Relaxed structures: F-43m InSb(110) on Pnma PbBr2(101)

2 cells of InSb(110) on 1 of PbBr2(101), with [1-10] along [010]; the film is strained by +2.5% and −4.4% in the plane and +1.4% along its normal. The learned potential PET-MAD placed the film on the substrate, for up to three pairs of terminations. DFT then relaxed up to 6 Å on each side of the interface, with the rest of the substrate held and the rest of the film rigid, and the same atoms of each slab alone.

The interface (24 Br, 20 In, 12 Pb and 20 Sb atoms), relaxed in r2SCAN+rVV10:
76
Lattice="4.7317 0 0 0 12.4835 0 0 0 56" pbc="T T F"
Br 1.183 12.004 7.329
Br 1.182 6.508 7.964
Pb 3.54 4.741 8.302
Br 3.549 9.246 9.023
Pb 3.546 12.103 9.089
Br 1.185 2.843 9.223
Pb 1.179 8.544 10.933
Br 3.552 5.482 10.978
Br 1.183 11.417 11.261
Br 3.55 1.688 11.842
Pb 1.18 3.462 12.164
Br 3.549 9.017 12.807
Br 1.183 6.404 13.592
Pb 3.549 11.917 14.274
Br 1.183 1.313 14.554
Br 3.549 4.04 15.165
Pb 3.549 7.012 15.392
Br 1.183 10.099 15.384
Br 3.549 0.182 17.159
Pb 1.183 3.269 17.15
Br 1.183 6.241 17.378
Br 3.549 8.968 17.988
Pb 1.183 10.847 18.268
Br 3.549 3.876 18.951
Br 1.183 1.264 19.736
Pb 3.548 6.804 20.569
Br 1.185 8.73 20.783
Br 3.55 11.493 21.434
Pb 3.545 1.99 21.505
Br 1.189 4.921 21.539
Br 1.183 1.279 23.436
Br 3.555 7.685 23.426
Pb 1.182 10.857 23.375
Pb 1.191 5.966 24.6
Br 3.557 4.177 25.195
Br 3.553 11.004 25.347
Sb 1.197 1.212 27.087
Sb 1.195 7.701 27.18
In 3.561 9.208 27.566
In 3.563 2.629 27.678
In 1.2 0.034 29.609
In 1.197 6.205 29.639
Sb 3.563 4.647 29.651
Sb 3.566 10.95 29.741
Sb 1.197 1.519 32.01
In 3.565 3.068 32.01
Sb 1.197 7.761 32.01
In 3.565 9.31 32.01
Sb 3.563 4.64 34.351
In 1.199 6.189 34.351
Sb 3.563 10.881 34.351
In 1.199 12.431 34.351
Sb 1.197 1.519 36.692
In 3.565 3.068 36.692
Sb 1.197 7.761 36.692
In 3.565 9.31 36.692
Sb 3.563 4.64 39.033
In 1.199 6.189 39.032
Sb 3.563 10.881 39.033
In 1.199 12.431 39.032
Sb 1.197 1.519 41.373
In 3.565 3.068 41.373
Sb 1.197 7.761 41.373
In 3.565 9.31 41.373
Sb 3.563 4.64 43.714
In 1.199 6.189 43.714
Sb 3.563 10.881 43.714
In 1.199 12.431 43.714
Sb 1.2 1.564 46.018
Sb 1.2 7.806 46.018
In 3.567 3.128 46.119
In 3.567 9.37 46.119
In 1.194 5.719 47.873
In 1.194 11.961 47.873
Sb 3.56 4.399 48.671
Sb 3.56 10.641 48.671

The slab of Pnma PbBr2(101) alone (24 Br and 12 Pb atoms), relaxed in r2SCAN+rVV10:
36
Lattice="4.7317 0 0 0 12.4835 0 0 0 32" pbc="T T F"
Br 1.183 12.004 7.056
Br 1.182 6.508 7.692
Pb 3.54 4.741 8.029
Br 3.549 9.246 8.751
Pb 3.546 12.103 8.816
Br 1.185 2.843 8.951
Br 3.552 5.482 10.706
Pb 1.179 8.544 10.661
Br 1.183 11.417 10.988
Br 3.55 1.688 11.569
Pb 1.18 3.462 11.891
Br 3.549 9.017 12.534
Br 1.183 6.404 13.32
Pb 3.549 11.917 14.002
Br 1.183 1.313 14.282
Br 3.549 4.04 14.893
Pb 3.549 7.012 15.12
Br 1.183 10.099 15.111
Br 3.549 0.182 16.886
Pb 1.183 3.269 16.878
Br 1.183 6.241 17.105
Br 3.549 8.968 17.716
Pb 1.183 10.847 17.996
Br 3.549 3.876 18.678
Br 1.183 1.264 19.463
Pb 3.547 6.823 20.106
Br 1.184 8.594 20.419
Br 3.548 11.348 21.014
Pb 3.547 1.735 21.341
Br 1.185 4.8 21.29
Br 3.553 7.444 23.041
Pb 1.178 10.657 23.182
Br 1.182 1.033 23.252
Pb 1.186 5.553 23.963
Br 3.551 3.781 24.304
Br 3.544 10.762 24.944

The strained slab of F-43m InSb(110) alone (20 In and 20 Sb atoms), relaxed in r2SCAN+rVV10:
40
Lattice="4.7317 0 0 0 12.4835 0 0 0 35.84" pbc="T T F"
Sb 1.2 1.267 7.094
Sb 1.199 7.509 7.093
In 3.565 2.593 7.901
In 3.565 8.835 7.901
In 1.201 0.012 9.648
In 1.201 6.255 9.648
Sb 3.567 4.68 9.764
Sb 3.567 10.922 9.764
Sb 1.201 1.51 12.068
In 3.568 3.06 12.068
Sb 1.201 7.752 12.068
In 3.568 9.301 12.068
Sb 3.567 4.631 14.409
In 1.202 6.181 14.409
Sb 3.567 10.873 14.409
In 1.202 12.422 14.409
Sb 1.201 1.51 16.75
In 3.568 3.06 16.75
Sb 1.201 7.752 16.75
In 3.568 9.301 16.75
Sb 3.567 4.631 19.09
In 1.202 6.181 19.09
Sb 3.567 10.873 19.09
In 1.202 12.422 19.09
Sb 1.201 1.51 21.431
In 3.568 3.06 21.431
Sb 1.201 7.752 21.431
In 3.568 9.301 21.431
Sb 3.567 4.631 23.772
In 1.202 6.181 23.772
Sb 3.567 10.873 23.772
In 1.202 12.422 23.772
Sb 1.204 1.555 26.076
Sb 1.204 7.797 26.076
In 3.571 3.12 26.177
In 3.571 9.361 26.177
In 1.198 5.71 27.93
In 1.198 11.952 27.93
Sb 3.563 4.391 28.728
Sb 3.563 10.632 28.728
